Relaxed structures from a DFT study of As on In's site at the coherent twin boundary on (111) in InAs (F-43m)

They can include metastable forms and reference structures, such as a clean host or a free molecule. Learned potentials proposed many of the starting structures, and made any amorphous part.

A guest at one site (As121In119), relaxed in r2SCAN:
240
Lattice="12.9594 -7.4821 0 0 14.9643 0 0 0 35.287" pbc="T T T"
As 6.483 -3.744 2.634
As 10.804 -3.743 2.636
As 4.325 -0.002 2.634
As 8.644 -0.001 2.634
As 2.163 3.743 2.634
As 6.481 3.739 2.635
As 10.801 3.738 2.634
As 0.001 7.483 2.634
As 4.323 7.482 2.634
As 8.64 7.481 2.634
As 2.163 11.224 2.636
As 0 14.961 2.634
In 8.644 -4.989 3.517
In 2.163 -1.243 3.512
In 6.486 -1.25 3.514
In 10.803 -1.249 3.517
In 0.008 2.491 3.512
In 4.319 2.491 3.512
In 8.641 2.493 3.516
In 2.162 6.238 3.514
In 6.482 6.233 3.516
In 10.799 6.232 3.514
In 0.004 9.977 3.516
In 4.322 9.977 3.517
As 8.646 -4.99 6.161
As 10.805 -1.251 6.16
As 2.161 -1.231 6.163
As 6.483 -1.248 6.158
As 0.017 2.484 6.164
As 4.309 2.486 6.163
As 8.638 2.493 6.16
As 2.162 6.236 6.158
As 6.48 6.232 6.16
As 10.801 6.234 6.158
As 0.003 9.979 6.16
As 4.322 9.979 6.16
In 4.324 -2.489 7.05
In 8.644 -2.496 7.046
As 2.163 1.247 7.045
In 10.801 1.246 7.044
In 8.64 4.986 7.046
In 2.163 8.731 7.045
In 6.482 8.729 7.044
In 6.479 1.243 7.05
In 0.008 4.986 7.051
In 4.318 4.987 7.05
In 10.805 8.724 7.051
In 0 12.473 7.05
As 10.801 -6.236 9.703
As 4.321 -2.494 9.702
As 8.641 -2.495 9.7
As 2.161 1.247 9.713
As 6.481 1.246 9.702
As 10.801 1.247 9.7
As 0.002 4.987 9.703
As 4.322 4.988 9.702
As 8.642 4.988 9.7
As 2.162 8.728 9.7
As 6.481 8.729 9.7
As 0.002 12.469 9.702
In 8.64 -4.989 10.582
In 6.481 -1.248 10.582
In 10.8 -1.247 10.582
In -0.001 2.495 10.584
In 4.323 2.495 10.583
In 8.642 2.494 10.582
In 2.161 6.235 10.583
In 6.482 6.235 10.582
In 10.801 6.234 10.583
In 0.001 9.974 10.582
In 4.321 9.974 10.582
In 2.161 13.714 10.583
As 8.641 -4.988 13.226
As 6.481 -1.248 13.226
As 10.801 -1.248 13.226
As 0 2.494 13.228
As 4.323 2.494 13.227
As 8.642 2.494 13.226
As 2.162 6.234 13.226
As 6.482 6.234 13.226
As 10.802 6.234 13.227
As 0.002 9.975 13.226
As 4.321 9.975 13.226
As 2.162 13.715 13.227
In 6.481 -3.742 14.107
In 10.799 -3.741 14.11
In 0.002 -0.001 14.106
In 4.321 -0.001 14.106
In 8.641 -0.001 14.107
In 2.162 3.739 14.106
In 6.483 3.741 14.11
In 10.801 3.74 14.107
In 0.001 7.481 14.107
In 4.322 7.481 14.107
In 8.641 7.482 14.107
In 2.161 11.221 14.109
As 6.481 -3.742 16.752
As 10.8 -3.742 16.755
As 0.002 -0.001 16.752
As 4.321 -0.001 16.752
As 8.641 -0.001 16.752
As 2.162 3.74 16.752
As 6.482 3.741 16.754
As 10.801 3.74 16.752
As 0.002 7.481 16.752
As 4.322 7.481 16.752
As 8.642 7.481 16.752
As 2.162 11.221 16.754
In 10.801 -6.236 17.634
In 4.321 -2.495 17.633
In 8.64 -2.495 17.635
In 2.161 1.246 17.633
In 6.481 1.246 17.633
In 10.801 1.246 17.633
In 0.002 4.987 17.634
In 4.321 4.987 17.634
In 8.642 4.987 17.635
In 2.161 8.727 17.635
In 6.481 8.728 17.633
In 0.001 12.469 17.634
As 10.801 -6.237 20.279
As 4.322 -2.495 20.279
As 8.641 -2.495 20.28
As 2.162 1.246 20.279
As 6.481 1.246 20.279
As 10.801 1.246 20.278
As 0.002 4.987 20.279
As 4.321 4.987 20.279
As 8.642 4.987 20.28
As 2.162 8.727 20.28
As 6.481 8.728 20.278
As 0.002 12.469 20.279
In 8.641 -4.99 21.159
In 2.161 -1.249 21.159
In 6.481 -1.248 21.161
In 10.801 -1.249 21.159
In 0.001 2.493 21.159
In 4.321 2.493 21.159
In 8.641 2.492 21.159
In 2.161 6.233 21.16
In 6.481 6.234 21.159
In 10.801 6.234 21.16
In 0.001 9.975 21.159
In 4.321 9.975 21.159
As 8.641 -4.99 23.804
As 2.161 -1.249 23.804
As 6.481 -1.248 23.804
As 10.801 -1.249 23.804
As 0.001 2.493 23.804
As 4.321 2.493 23.804
As 8.641 2.493 23.804
As 2.162 6.233 23.804
As 6.481 6.234 23.804
As 10.801 6.234 23.804
As 0.002 9.975 23.804
As 4.321 9.975 23.804
In 6.481 -3.743 24.69
In 10.801 -3.743 24.69
In 0.002 -0.002 24.69
In 4.321 -0.002 24.69
In 8.641 -0.002 24.69
In 2.161 3.739 24.69
In 6.481 3.739 24.69
In 10.801 3.739 24.69
In 0.001 7.48 24.69
In 4.321 7.481 24.69
In 8.641 7.48 24.69
In 2.161 11.221 24.69
As 6.482 -3.742 27.344
As 10.802 -3.742 27.344
As 0.002 -0.001 27.344
As 4.322 -0.001 27.344
As 8.642 -0.001 27.344
As 2.162 3.739 27.344
As 6.482 3.74 27.344
As 10.802 3.74 27.344
As 0.002 7.481 27.344
As 4.322 7.481 27.344
As 8.642 7.481 27.344
As 2.162 11.222 27.344
In 8.642 -4.989 28.225
In 2.162 -1.248 28.225
In 6.482 -1.248 28.224
In 10.802 -1.248 28.225
In 0.002 2.493 28.225
In 4.322 2.493 28.225
In 8.642 2.493 28.224
In 2.162 6.234 28.224
In 6.482 6.234 28.224
In 10.802 6.234 28.224
In 0.002 9.975 28.225
In 4.322 9.975 28.225
As 8.642 -4.989 30.869
As 2.162 -1.249 30.869
As 6.481 -1.248 30.868
As 10.802 -1.248 30.869
As 0.002 2.493 30.869
As 4.322 2.493 30.869
As 8.642 2.493 30.869
As 2.162 6.233 30.868
As 6.482 6.234 30.869
As 10.802 6.234 30.868
As 0.002 9.975 30.869
As 4.322 9.975 30.869
In 10.802 -6.236 31.75
In 4.323 -2.495 31.75
In 8.642 -2.495 31.749
In 2.162 1.246 31.749
In 6.482 1.246 31.75
In 10.802 1.246 31.749
In 0.003 4.987 31.75
In 4.322 4.987 31.75
In 8.643 4.987 31.749
In 2.162 8.727 31.749
In 6.482 8.728 31.749
In 0.002 12.469 31.75
As 10.802 -6.236 34.395
As 4.322 -2.495 34.395
As 8.642 -2.495 34.394
As 2.162 1.246 34.395
As 6.482 1.246 34.395
As 10.802 1.246 34.395
As 0.002 4.987 34.395
As 4.323 4.987 34.395
As 8.643 4.987 34.394
As 2.162 8.727 34.394
As 6.482 8.728 34.395
As 0.003 12.469 34.395
In 6.483 -3.742 35.276
In 10.802 -3.742 35.277
In 0.002 -0.001 35.275
In 4.323 -0.001 35.275
In 8.642 -0.001 35.276
In 2.163 3.741 35.274
In 6.484 3.741 35.276
In 10.802 3.74 35.276
In 0.003 7.481 35.276
In 4.322 7.481 35.276
In 8.642 7.481 35.276
In 2.163 11.221 35.276

A guest at one site (As121In119), relaxed in r2SCAN:
240
Lattice="12.9594 -7.4821 0 0 14.9643 0 0 0 35.287" pbc="T T T"
As 6.478 -3.74 2.636
As 10.798 -3.74 2.636
As -0.001 0.002 2.637
As 4.318 0.003 2.635
As 8.637 0.002 2.637
As 12.958 0.001 2.636
As 2.16 3.741 2.635
As 6.476 3.741 2.635
As 10.798 3.742 2.636
As 4.318 7.482 2.637
As 8.638 7.484 2.636
As 2.158 11.224 2.636
In 8.638 -4.987 3.518
In 2.16 -1.245 3.516
In 6.477 -1.245 3.516
In 10.798 -1.246 3.516
In 0 2.497 3.516
In 4.318 2.495 3.52
In 8.637 2.496 3.516
In 12.958 2.495 3.518
In 2.158 6.235 3.516
In 6.479 6.235 3.516
In 10.798 6.237 3.516
In 4.318 9.977 3.516
As 8.638 -4.987 6.162
As 2.16 -1.247 6.162
As 6.477 -1.247 6.162
As 10.797 -1.245 6.16
As -0.001 2.497 6.162
As 4.318 2.496 6.164
As 8.638 2.497 6.162
As 12.958 2.495 6.162
As 2.157 6.235 6.162
As 6.48 6.235 6.161
As 10.799 6.237 6.16
As 4.318 9.976 6.16
In 10.8 -6.234 7.048
In 4.319 -2.495 7.046
In 8.638 -2.492 7.048
In 12.957 -2.492 7.046
In 2.156 1.247 7.047
In 6.481 1.247 7.047
In 10.797 1.249 7.048
In 4.319 4.993 7.047
In 8.64 4.991 7.046
In 2.159 8.73 7.048
In 6.478 8.73 7.048
In -0.001 12.472 7.048
As 10.799 -6.234 9.701
As 4.319 -2.495 9.7
As 8.638 -2.492 9.7
As 12.957 -2.492 9.7
As 2.16 1.248 9.703
As 6.476 1.25 9.703
As 10.797 1.248 9.701
As 4.319 4.988 9.703
As 8.64 4.99 9.7
As 2.158 8.73 9.701
As 6.478 8.73 9.701
As -0.001 12.473 9.7
In 8.639 -4.987 10.578
In 12.957 -4.984 10.583
In 6.476 -1.249 10.582
In 10.796 -1.245 10.58
As 4.318 2.495 10.571
In 8.64 2.499 10.583
In 12.958 2.496 10.578
In 2.155 6.236 10.582
In 6.482 6.237 10.583
In 10.8 6.238 10.58
In 4.318 9.974 10.58
In 2.161 13.715 10.583
As 8.638 -4.987 13.225
As 12.956 -4.99 13.226
As 6.482 -1.247 13.226
As 10.799 -1.247 13.225
As 4.318 2.494 13.196
As 8.64 2.492 13.226
As 12.958 2.495 13.225
As 2.16 6.239 13.225
As 6.477 6.239 13.226
As 10.797 6.235 13.225
As 4.318 9.979 13.225
As 2.155 13.718 13.226
In 6.479 -3.742 14.108
In 10.796 -3.74 14.108
In 4.318 -0.003 14.097
In 8.641 -0.001 14.109
In 12.957 0.002 14.107
In 2.155 3.744 14.097
In 6.48 3.743 14.096
In 10.799 3.742 14.108
In 4.318 7.486 14.109
In 8.638 7.484 14.108
In 12.955 7.481 14.109
In 2.157 11.223 14.108
As 4.318 0.004 16.745
As 2.16 3.741 16.745
As 6.476 3.741 16.745
As 12.957 -7.481 16.754
As 6.478 -3.739 16.752
As 10.799 -3.741 16.753
As 8.638 0.001 16.754
As 10.797 3.742 16.753
As -0.001 7.483 16.752
As 4.318 7.483 16.754
As 8.637 7.483 16.753
As 2.158 11.225 16.753
In 10.797 -6.235 17.634
In 4.318 -2.49 17.632
In 8.638 -2.494 17.634
In 2.159 1.248 17.631
In 6.477 1.248 17.631
In 10.798 1.247 17.634
In 0 4.988 17.632
In 4.318 4.987 17.631
In 8.635 4.987 17.632
In 12.957 4.988 17.634
In 2.158 8.731 17.634
In 6.478 8.731 17.634
As 10.797 -6.235 20.279
As 4.318 -2.493 20.278
As 8.638 -2.493 20.279
As 12.958 -2.494 20.278
As 2.158 1.248 20.277
As 6.478 1.248 20.277
As 10.798 1.248 20.279
As 4.318 4.989 20.277
As 8.637 4.989 20.278
As 12.957 4.989 20.279
As 2.158 8.73 20.279
As 6.478 8.73 20.279
In 8.637 -4.988 21.16
In 12.957 -4.988 21.159
In 2.158 -1.246 21.159
In 6.477 -1.246 21.159
In 10.798 -1.247 21.16
In 4.317 2.495 21.158
In 8.637 2.495 21.159
In 12.957 2.495 21.16
In 2.158 6.235 21.159
In 6.477 6.235 21.159
In 10.796 6.235 21.16
In 4.317 9.977 21.16
As 8.637 -4.987 23.804
As 12.957 -4.988 23.804
As 2.157 -1.246 23.804
As 6.478 -1.246 23.804
As 10.797 -1.246 23.804
As 4.318 2.495 23.803
As 8.637 2.494 23.804
As 12.957 2.495 23.804
As 2.158 6.236 23.804
As 6.477 6.236 23.804
As 10.797 6.236 23.804
As 4.318 9.977 23.804
In 12.957 -7.482 24.691
In 6.477 -3.74 24.691
In 10.797 -3.741 24.69
In 4.317 0 24.69
In 8.637 0 24.691
In 12.957 0 24.69
In 2.157 3.741 24.69
In 6.477 3.741 24.69
In 10.797 3.741 24.691
In 4.317 7.483 24.691
In 8.637 7.482 24.691
In 2.157 11.224 24.691
As 12.958 -7.481 27.345
As 6.478 -3.74 27.345
As 10.798 -3.74 27.345
As 4.318 0.001 27.344
As 8.638 0.001 27.345
As 12.958 0.001 27.345
As 2.158 3.742 27.344
As 6.478 3.742 27.344
As 10.798 3.742 27.345
As 4.318 7.483 27.345
As 8.638 7.483 27.345
As 2.158 11.224 27.345
In 8.638 -4.987 28.226
In 12.958 -4.987 28.225
In 2.158 -1.246 28.225
In 6.478 -1.246 28.225
In 10.798 -1.246 28.225
In 4.318 2.495 28.225
In 8.638 2.495 28.225
In 12.958 2.495 28.226
In 2.158 6.236 28.225
In 6.478 6.236 28.225
In 10.798 6.236 28.225
In 4.318 9.977 28.225
As 8.638 -4.987 30.87
As 12.957 -4.987 30.87
As 2.158 -1.246 30.87
As 6.478 -1.246 30.87
As 10.798 -1.246 30.87
As 4.318 2.495 30.87
As 8.638 2.495 30.87
As 12.957 2.495 30.87
As 2.158 6.236 30.87
As 6.478 6.236 30.87
As 10.797 6.236 30.87
As 4.318 9.977 30.87
In 10.798 -6.234 31.751
In 4.318 -2.493 31.751
In 8.638 -2.493 31.751
In 12.958 -2.493 31.751
In 2.158 1.248 31.75
In 6.478 1.248 31.75
In 10.798 1.248 31.751
In 4.318 4.989 31.75
In 8.638 4.989 31.751
In 12.958 4.989 31.751
In 2.158 8.73 31.751
In 6.478 8.73 31.751
As 10.798 -6.234 34.396
As 4.318 -2.493 34.397
As 8.638 -2.493 34.397
As 12.958 -2.493 34.397
As 2.158 1.248 34.396
As 6.478 1.248 34.396
As 10.798 1.248 34.396
As 4.318 4.989 34.396
As 8.638 4.989 34.397
As 12.957 4.989 34.397
As 2.158 8.73 34.396
As 6.478 8.73 34.396
In 12.958 -7.481 35.278
In 6.478 -3.74 35.278
In 10.798 -3.74 35.278
In 4.318 0.002 35.277
In 8.638 0.001 35.278
In 12.958 0.001 35.277
In 2.159 3.742 35.277
In 6.478 3.742 35.277
In 10.798 3.742 35.278
In 4.318 7.483 35.278
In 8.638 7.483 35.277
In 2.158 11.224 35.278

A guest at one site (As121In119), relaxed in r2SCAN:
240
Lattice="12.9594 -7.4821 0 0 14.9643 0 0 0 35.287" pbc="T T T"
As 6.478 -3.739 2.635
As 10.801 -3.743 2.635
As 4.318 0.012 2.636
As 8.639 -0.002 2.633
As 2.171 3.734 2.636
As 6.466 3.733 2.637
As 10.794 3.74 2.635
As 0.001 7.479 2.635
As 4.318 7.483 2.633
As 8.636 7.478 2.635
As 12.957 7.48 2.633
As 2.159 11.225 2.635
In 2.156 -1.244 3.518
In 6.481 -1.244 3.518
In 10.801 -1.249 3.515
In 0.001 2.489 3.518
As 4.318 2.493 3.519
In 8.635 2.489 3.518
In 12.957 2.493 3.513
In 2.163 6.234 3.518
In 6.473 6.234 3.518
In 10.796 6.233 3.515
In 4.319 9.978 3.515
In 8.638 9.974 3.513
As 8.639 -4.989 6.159
As 2.161 -1.248 6.161
As 6.477 -1.249 6.161
As 10.797 -1.247 6.16
As 0 2.496 6.161
As 4.32 2.495 6.154
As 8.639 2.496 6.161
As 2.157 6.234 6.161
As 6.481 6.234 6.161
As 10.8 6.235 6.16
As -0.001 9.976 6.159
As 4.319 9.974 6.16
In 10.799 -6.235 7.047
In 8.639 -2.495 7.047
In 12.956 -2.493 7.05
In 2.158 1.246 7.046
In 6.483 1.245 7.047
In 10.8 1.247 7.047
In 4.319 4.992 7.047
In 8.642 4.989 7.05
In 2.159 8.729 7.047
In 6.48 8.729 7.047
In 0 12.469 7.047
In 4.319 12.467 7.05
As 10.798 -6.236 9.701
As 8.638 -2.495 9.701
As 12.958 -2.495 9.703
As 2.157 1.246 9.702
As 6.48 1.245 9.702
As 10.798 1.247 9.701
As 4.318 4.989 9.703
As 8.638 4.987 9.703
As 2.158 8.728 9.701
As 6.479 8.728 9.701
As -0.001 12.469 9.701
As 4.318 12.469 9.703
In 12.958 -4.989 10.584
In 6.478 -1.248 10.584
In 10.797 -1.248 10.582
In 4.318 2.493 10.578
In 8.638 2.493 10.584
In 12.958 2.493 10.581
In 2.158 6.235 10.584
In 6.478 6.235 10.584
In 10.798 6.234 10.582
In 4.318 9.974 10.582
In 8.638 9.975 10.581
In 2.158 13.716 10.584
As 8.639 -4.989 13.226
As 12.958 -4.988 13.227
As 6.478 -1.248 13.228
As 10.798 -1.247 13.226
As 4.319 2.493 13.223
As 8.639 2.494 13.228
As 2.158 6.234 13.228
As 6.479 6.234 13.228
As 10.799 6.235 13.226
As -0.001 9.976 13.226
As 4.319 9.975 13.226
As 2.159 13.716 13.227
In 10.797 -3.742 14.107
In -0.001 -0.001 14.107
In 4.318 0 14.107
In 8.638 -0.001 14.107
In 12.957 0 14.107
In 2.159 3.74 14.107
In 6.477 3.74 14.107
In 10.799 3.741 14.107
In 4.318 7.481 14.107
In 8.639 7.482 14.107
In 2.158 11.222 14.107
In 6.478 11.221 14.107
As 10.798 -3.742 16.753
As 4.318 -0.001 16.752
As 8.638 -0.001 16.752
As 12.958 -0.001 16.753
As 2.159 3.74 16.752
As 6.478 3.74 16.752
As 10.799 3.74 16.753
As 4.318 7.481 16.752
As 8.639 7.482 16.753
As 12.958 7.481 16.752
As 2.158 11.222 16.753
As 6.478 11.222 16.753
In 8.638 -2.495 17.634
In 12.958 -2.495 17.633
In 2.158 1.246 17.634
In 6.478 1.246 17.633
In 10.797 1.246 17.634
In 4.318 4.987 17.633
In 8.638 4.987 17.633
In 12.958 4.987 17.634
In 2.158 8.728 17.634
In 6.478 8.728 17.634
In 10.798 8.728 17.634
In 4.318 12.469 17.633
As 8.638 -2.495 20.279
As 12.958 -2.495 20.278
As 2.158 1.246 20.279
As 6.478 1.246 20.279
As 10.798 1.246 20.279
As 4.318 4.987 20.279
As 8.638 4.987 20.278
As 12.958 4.987 20.279
As 2.158 8.728 20.279
As 6.478 8.728 20.279
As 10.798 8.728 20.279
As 4.318 12.469 20.278
In 12.957 -4.989 21.159
In 6.477 -1.248 21.159
In 10.797 -1.248 21.159
In 4.318 2.493 21.159
In 8.637 2.493 21.159
In 12.957 2.493 21.159
In 2.158 6.234 21.159
In 6.478 6.234 21.159
In 10.797 6.234 21.159
In 4.318 9.975 21.159
In 8.637 9.975 21.159
In 2.158 13.716 21.159
As 12.957 -4.989 23.803
As 6.477 -1.248 23.803
As 10.798 -1.248 23.803
As 4.318 2.493 23.803
As 8.637 2.493 23.803
As 12.957 2.493 23.803
As 2.158 6.234 23.803
As 6.478 6.233 23.803
As 10.797 6.234 23.803
As 4.318 9.975 23.803
As 8.638 9.975 23.803
As 2.158 13.716 23.803
In 10.797 -3.743 24.69
In 4.317 -0.001 24.69
In 8.637 -0.001 24.689
In 12.957 -0.001 24.69
In 2.158 3.739 24.69
In 6.477 3.739 24.69
In 10.797 3.739 24.69
In 4.317 7.48 24.689
In 8.637 7.481 24.69
In 12.957 7.481 24.689
In 2.157 11.222 24.69
In 6.477 11.222 24.69
As 10.798 -3.742 27.344
As 4.318 -0.001 27.344
As 8.637 -0.001 27.342
As 12.958 -0.001 27.344
As 2.158 3.74 27.344
As 6.478 3.74 27.344
As 10.798 3.74 27.344
As 4.318 7.48 27.342
As 8.638 7.481 27.344
As 12.958 7.481 27.343
As 2.158 11.222 27.344
As 6.478 11.222 27.344
In 12.958 -4.989 28.224
In 6.478 -1.248 28.224
In 10.797 -1.248 28.223
In 4.318 2.493 28.224
In 8.638 2.493 28.224
In 12.958 2.493 28.224
In 2.159 6.234 28.224
In 6.478 6.234 28.224
In 10.799 6.234 28.223
In 4.318 9.974 28.223
In 8.638 9.975 28.224
In 2.158 13.716 28.224
As 12.957 -4.989 30.868
As 6.478 -1.249 30.868
As 10.797 -1.248 30.867
As 4.318 2.493 30.869
As 8.638 2.493 30.868
As 12.957 2.493 30.868
As 2.157 6.234 30.868
As 6.478 6.234 30.868
As 10.798 6.234 30.867
As 4.318 9.974 30.867
As 8.637 9.975 30.868
As 2.158 13.716 30.868
In 8.638 -2.495 31.749
In 12.957 -2.495 31.749
In 2.158 1.246 31.748
In 6.478 1.246 31.748
In 10.798 1.246 31.749
In 4.318 4.987 31.748
In 8.639 4.987 31.749
In 12.957 4.987 31.749
In 2.158 8.728 31.749
In 6.478 8.728 31.749
In 10.798 8.728 31.749
In 4.318 12.468 31.749
As 8.638 -2.497 34.394
As 2.155 1.244 34.394
As 6.48 1.244 34.394
As 10.799 1.246 34.394
As -0.001 4.986 34.395
As 4.318 4.99 34.394
As 8.636 4.986 34.395
As 12.957 4.985 34.395
As 2.157 8.729 34.394
As 6.479 8.729 34.394
As 10.796 8.728 34.394
As 4.318 12.47 34.395
In 6.477 -3.741 35.277
In 10.8 -3.742 35.277
In 4.318 0.003 35.272
In 8.641 -0.003 35.274
In 2.162 3.738 35.272
In 6.474 3.737 35.272
In 10.796 3.74 35.277
In -0.001 7.48 35.277
In 4.318 7.485 35.274
In 8.637 7.479 35.277
In 12.954 7.479 35.274
In 2.159 11.224 35.277

A guest at one site (As121In119), relaxed in r2SCAN:
240
Lattice="12.9594 -7.4821 0 0 14.9643 0 0 0 35.287" pbc="T T T"
As 10.8 -3.743 2.636
As 4.32 -0.002 2.635
As 8.64 -0.002 2.634
As 2.16 3.739 2.636
As 6.48 3.739 2.635
As 10.8 3.74 2.635
As 0 7.48 2.635
As 4.32 7.48 2.634
As 8.64 7.48 2.635
As 2.16 11.222 2.635
As 6.48 11.221 2.635
As 0 14.963 2.635
In 8.64 -4.99 3.516
In 2.16 -1.248 3.516
In 6.481 -1.248 3.515
In 10.8 -1.248 3.515
In 0 2.492 3.517
In 4.32 2.493 3.516
In 8.64 2.492 3.515
In 2.161 6.234 3.515
In 6.48 6.234 3.515
In 10.8 6.234 3.516
In 0 9.975 3.516
In 4.32 9.974 3.515
As 6.48 -1.249 6.159
As 10.799 -1.248 6.159
As 0 2.493 6.161
As 4.32 2.492 6.16
As 8.64 2.491 6.159
As 2.161 6.234 6.159
As 6.479 6.233 6.159
As 10.799 6.233 6.161
As 0 9.974 6.16
As 4.32 9.973 6.159
As 8.64 9.974 6.16
As 2.161 13.715 6.161
In 8.64 -2.495 7.046
In 2.161 1.245 7.046
In 6.481 1.245 7.046
In 10.8 1.245 7.046
In 0.001 4.988 7.046
In 4.32 4.987 7.046
In 8.638 4.985 7.046
In 2.161 8.727 7.046
In 6.48 8.727 7.046
In 10.8 8.727 7.046
In 0.001 12.469 7.046
In 4.322 12.467 7.046
As 8.639 -2.495 9.701
As 2.162 1.246 9.701
As 6.482 1.244 9.7
As 10.798 1.244 9.7
As 0 4.985 9.701
As 4.32 4.987 9.7
As 8.641 4.987 9.7
As 2.162 8.726 9.7
As 6.478 8.726 9.701
As 10.798 8.728 9.701
As 0 12.465 9.701
As 4.319 12.469 9.701
In 10.8 -1.25 10.582
In 6.478 -1.25 10.582
In 0 2.488 10.579
In 4.323 2.493 10.579
In 8.64 2.493 10.582
In 2.159 6.231 10.582
In 6.481 6.232 10.582
In 10.802 6.234 10.578
In 0 9.97 10.579
In 4.319 9.975 10.582
In 8.636 9.975 10.579
In 2.156 13.717 10.579
As 10.8 -1.252 13.226
As 6.477 -1.25 13.226
As 0.001 2.48 13.229
As 4.321 2.493 13.224
As 8.641 2.493 13.226
As 2.159 6.23 13.226
As 6.483 6.233 13.226
As 10.809 6.238 13.229
As 0 9.973 13.224
As 4.318 9.975 13.226
As 8.639 9.975 13.224
As 2.15 13.721 13.229
In 10.797 -3.747 14.109
In 4.319 0.002 14.11
In 8.64 -0.003 14.104
In 2.163 3.736 14.109
In 6.482 3.74 14.106
In 10.803 3.737 14.109
In 0 7.477 14.106
In 4.321 7.479 14.104
In 8.641 7.484 14.109
In 2.156 11.22 14.109
In 6.477 11.221 14.106
As 0 14.961 14.106
As -0.001 14.961 16.741
As 10.801 -3.742 16.753
As 4.32 -0.005 16.754
As 8.639 -0.003 16.751
As 2.158 3.74 16.754
As 6.478 3.737 16.752
As 10.797 3.739 16.754
As 0 7.481 16.752
As 4.32 7.479 16.751
As 8.639 7.477 16.754
As 2.162 11.221 16.753
As 6.481 11.22 16.752
In 8.639 -2.496 17.635
In 2.162 1.246 17.631
In 6.48 1.244 17.635
In 10.798 1.243 17.635
In -0.001 4.988 17.636
In 4.32 4.986 17.635
In 8.636 4.983 17.636
In 2.16 8.725 17.634
In 6.478 8.726 17.635
In 10.796 8.728 17.631
In 0 12.464 17.631
In 4.322 12.465 17.636
As 8.639 -2.497 20.28
As 2.159 1.244 20.278
As 6.479 1.244 20.28
As 10.799 1.245 20.28
As -0.001 4.985 20.281
As 4.319 4.985 20.28
As 8.639 4.985 20.281
As 2.159 8.727 20.28
As 6.48 8.726 20.28
As 10.8 8.726 20.278
As -0.001 12.468 20.278
As 4.319 12.467 20.281
In 6.48 -1.25 21.161
In 10.798 -1.249 21.161
In -0.001 2.49 21.16
In 4.318 2.49 21.162
In 8.638 2.49 21.161
In 2.159 6.233 21.161
In 6.478 6.232 21.161
In 10.799 6.233 21.16
In -0.001 9.974 21.162
In 4.319 9.973 21.161
In 8.64 9.973 21.162
In 2.158 13.715 21.16
As 6.479 -1.25 23.805
As 10.799 -1.25 23.805
As -0.001 2.492 23.804
As 4.32 2.492 23.806
As 8.639 2.491 23.805
As 2.159 6.232 23.805
As 6.479 6.232 23.805
As 10.798 6.232 23.804
As -0.001 9.973 23.806
As 4.319 9.973 23.805
As 8.638 9.974 23.806
As 2.159 13.714 23.804
In 10.798 -3.744 24.691
In 4.319 -0.003 24.691
In 8.638 -0.003 24.691
In 2.159 3.738 24.691
In 6.479 3.738 24.692
In 10.799 3.738 24.691
In -0.001 7.479 24.692
In 4.319 7.479 24.691
In 8.639 7.479 24.691
In 2.159 11.22 24.691
In 6.478 11.221 24.692
In -0.001 14.961 24.69
As 10.799 -3.743 27.345
As 4.32 -0.002 27.345
As 8.639 -0.002 27.346
As 2.16 3.739 27.345
As 6.48 3.739 27.346
As 10.799 3.739 27.345
As 0 7.48 27.346
As 4.319 7.48 27.346
As 8.639 7.48 27.345
As 2.16 11.221 27.345
As 6.479 11.221 27.346
As 0 14.962 27.345
In 6.48 -1.249 28.226
In 10.799 -1.249 28.226
In 0 2.492 28.226
In 4.32 2.492 28.225
In 8.64 2.492 28.226
In 2.16 6.233 28.226
In 6.48 6.233 28.226
In 10.8 6.233 28.225
In 0 9.974 28.225
In 4.32 9.974 28.226
In 8.64 9.974 28.225
In 2.16 13.715 28.226
As 6.479 -1.249 30.87
As 10.799 -1.249 30.87
As 0 2.492 30.87
As 4.319 2.492 30.87
As 8.639 2.492 30.87
As 2.16 6.233 30.87
As 6.479 6.233 30.87
As 10.799 6.233 30.87
As 0 9.974 30.87
As 4.319 9.974 30.87
As 8.639 9.974 30.87
As 2.159 13.715 30.87
In 8.64 -2.496 31.751
In 2.16 1.245 31.751
In 6.479 1.245 31.751
In 10.8 1.245 31.751
In 0 4.986 31.751
In 4.32 4.986 31.751
In 8.64 4.986 31.751
In 2.16 8.728 31.751
In 6.48 8.728 31.751
In 10.799 8.727 31.751
In 0 12.469 31.751
In 4.32 12.469 31.751
As 8.64 -2.496 34.396
As 2.16 1.245 34.396
As 6.479 1.245 34.396
As 10.8 1.246 34.396
As 0 4.986 34.396
As 4.32 4.986 34.396
As 8.639 4.986 34.396
As 2.16 8.728 34.396
As 6.48 8.728 34.396
As 10.799 8.727 34.396
As 0 12.469 34.396
As 4.32 12.468 34.396
In 6.48 -3.743 35.277
In 10.8 -3.743 35.277
In 0 -0.002 35.277
In 4.32 -0.002 35.277
In 8.64 -0.002 35.276
In 2.16 3.739 35.277
In 6.48 3.74 35.277
In 10.8 3.74 35.277
In 0 7.481 35.277
In 4.32 7.481 35.276
In 8.64 7.481 35.277
In 2.16 11.222 35.277
